Relaxed structures from a DFT study of a free-standing (110) film of 4 cation layers cut from polar orthorhombic (Pca21) ZrO2; polar axis c, bare

They can include metastable forms, forms that only their symmetry keeps from distorting, and reference structures, such as a clean host or a free molecule. Many lattices were held, and may come from another functional. Learned potentials proposed many of the starting structures, and made any amorphous part.

A film (16 O and 8 Zr atoms), relaxed in r2SCAN+rVV10:
24
Lattice="5.0847 0 0 0 7.3097 0 0 0 19.8" pbc="T T F"
O 2.867 0.905 7.015
O 0.018 5.312 6.997
O 2.462 5.412 7.141
O 0.371 1.787 7.522
Zr 1.213 3.698 7.456
Zr 1.299 7.086 7.493
O 3.027 3.319 8.335
Zr 3.791 5.311 8.669
Zr 3.733 1.439 8.751
O 5.032 6.994 9.109
O 0.48 4.101 9.216
O 2.479 7.028 9.222
O 5.022 1.837 10.577
O 3.022 4.762 10.583
O 2.49 1.868 10.691
Zr 1.191 0.114 11.049
Zr 1.25 3.553 11.129
O 0.485 5.545 11.463
Zr 3.842 1.778 12.307
Zr 3.756 5.165 12.343
O 2.917 7.076 12.275
O 5.006 3.451 12.658
O 0.327 0.649 12.783
O 2.562 3.551 12.803
